Relaxed structures: P63mc GaN(11-20) on Pbcn BiVO4(010)

1 cell of GaN(11-20) on 1 of BiVO4(010), with [0001] along [100]; the film is strained by −3.3% and −4.6% in the plane and +3.1% along its normal. The learned potential PET-MAD placed the film on the substrate, for up to three pairs of terminations. DFT then relaxed up to 6 Å on each side of the interface, with the rest of the substrate held and the rest of the film rigid, and the same atoms of each slab alone.

The interface (8 Bi, 24 Ga, 24 N, 32 O and 8 V atoms), relaxed in r2SCAN+rVV10:
96
Lattice="5.0138 0 0 0 5.2567 0 0 0 56" pbc="T T F"
O 3.266 0.197 6.986
O 1.741 2.43 6.993
V 2.506 1.311 7.942
Bi 0.001 3.939 7.961
O 1.23 0.415 8.86
O 3.788 2.207 8.854
O 1.199 3.08 9.706
O 3.816 4.799 9.703
V 2.506 3.944 10.543
Bi 0 1.316 10.653
O 3.222 2.84 11.576
O 1.792 5.048 11.577
O 4.276 0.214 12.932
O 0.737 2.415 12.932
Bi 2.507 3.942 13.827
V 0 1.314 13.98
O 1.279 0.438 14.836
O 3.735 2.19 14.836
O 1.279 3.066 15.645
O 3.735 4.819 15.645
V 0 3.942 16.501
Bi 2.507 1.314 16.653
O 4.276 2.842 17.548
O 0.737 5.043 17.548
O 3.244 0.214 18.895
O 1.769 2.415 18.895
Bi 0 3.942 19.79
V 2.507 1.314 19.942
O 1.228 0.438 20.798
O 3.786 2.19 20.798
O 1.228 3.066 21.607
O 3.786 4.819 21.607
V 2.507 3.942 22.463
Bi 0 1.314 22.616
O 3.244 2.842 23.511
O 1.769 5.043 23.511
O 4.282 0.133 24.81
O 0.678 2.357 24.879
Bi 2.747 4.039 25.736
V 0.004 1.245 25.912
O 1.412 0.479 26.656
O 3.742 2.195 26.692
O 3.975 4.921 27.483
O 0.972 3.101 28.022
Bi 2.602 1.196 28.438
V 4.961 4.023 28.951
O 3.371 3.466 29.417
O 0.582 0.319 29.481
N 0.619 3.147 30.807
N 3.124 1.218 30.946
Ga 4.999 1.34 30.995
Ga 2.507 3.012 31.028
Ga 0.039 3.918 32.517
Ga 2.543 0.425 32.561
N 0.631 0.471 32.572
N 3.142 3.874 32.591
N 3.133 1.238 34.214
Ga 0.03 1.28 34.21
Ga 2.54 3.048 34.217
N 0.625 3.096 34.177
Ga 2.541 0.425 35.844
N 0.628 0.458 35.84
Ga 0.035 3.902 35.832
N 3.136 3.87 35.843
N 3.134 1.244 37.476
Ga 0.034 1.271 37.477
N 0.626 3.083 37.477
Ga 2.54 3.057 37.476
Ga 2.54 0.428 39.116
N 0.626 0.455 39.117
Ga 0.034 3.899 39.117
N 3.134 3.873 39.116
N 3.134 1.244 40.756
Ga 0.034 1.271 40.757
N 0.626 3.083 40.757
Ga 2.54 3.057 40.756
Ga 2.54 0.428 42.396
N 0.626 0.455 42.397
Ga 0.034 3.899 42.397
N 3.134 3.873 42.396
N 3.134 1.244 44.036
Ga 0.034 1.271 44.037
N 0.626 3.083 44.037
Ga 2.54 3.057 44.036
Ga 2.534 0.421 45.656
N 0.619 0.464 45.68
Ga 0.027 3.906 45.657
N 3.126 3.862 45.679
N 3.134 1.239 47.305
Ga 0.033 1.285 47.346
Ga 2.539 3.041 47.346
N 0.626 3.087 47.306
Ga 2.411 0.261 48.767
Ga 4.917 4.063 48.769
N 0.613 0.504 49.002
N 3.119 3.821 49.002

The strained slab of P63mc GaN(11-20) alone (24 Ga and 24 N atoms), relaxed in r2SCAN+rVV10:
48
Lattice="5.0138 0 0 0 5.2567 0 0 0 32" pbc="T T F"
N 3.136 1.175 6.935
N 0.629 3.102 6.936
Ga 4.938 1.402 7.151
Ga 2.432 2.875 7.151
N 0.646 0.434 8.629
Ga 2.558 0.39 8.587
N 3.153 3.843 8.629
Ga 0.051 3.887 8.587
N 3.144 1.209 10.258
Ga 0.043 1.255 10.277
Ga 2.55 3.023 10.277
N 0.637 3.069 10.258
N 0.643 0.432 11.903
Ga 2.555 0.402 11.898
N 3.15 3.846 11.902
Ga 0.048 3.877 11.899
Ga 0.048 1.247 13.537
N 3.148 1.22 13.536
Ga 2.554 3.032 13.537
N 0.641 3.059 13.538
N 0.641 0.431 15.178
Ga 2.554 0.404 15.177
N 3.148 3.849 15.177
Ga 0.048 3.875 15.178
Ga 0.048 1.247 16.817
N 3.148 1.22 16.817
Ga 2.554 3.032 16.817
N 0.641 3.059 16.818
N 0.641 0.431 18.458
Ga 2.554 0.404 18.457
N 3.148 3.849 18.456
Ga 0.048 3.875 18.457
Ga 0.048 1.247 20.098
N 3.148 1.22 20.097
Ga 2.554 3.032 20.097
N 0.641 3.059 20.098
N 0.633 0.44 21.741
Ga 2.548 0.396 21.716
N 3.14 3.838 21.74
Ga 0.041 3.882 21.717
N 3.148 1.215 23.366
Ga 0.047 1.261 23.407
Ga 2.553 3.017 23.407
N 0.64 3.063 23.366
Ga 2.425 0.237 24.827
Ga 4.931 4.039 24.829
N 0.627 0.479 25.063
N 3.133 3.796 25.063
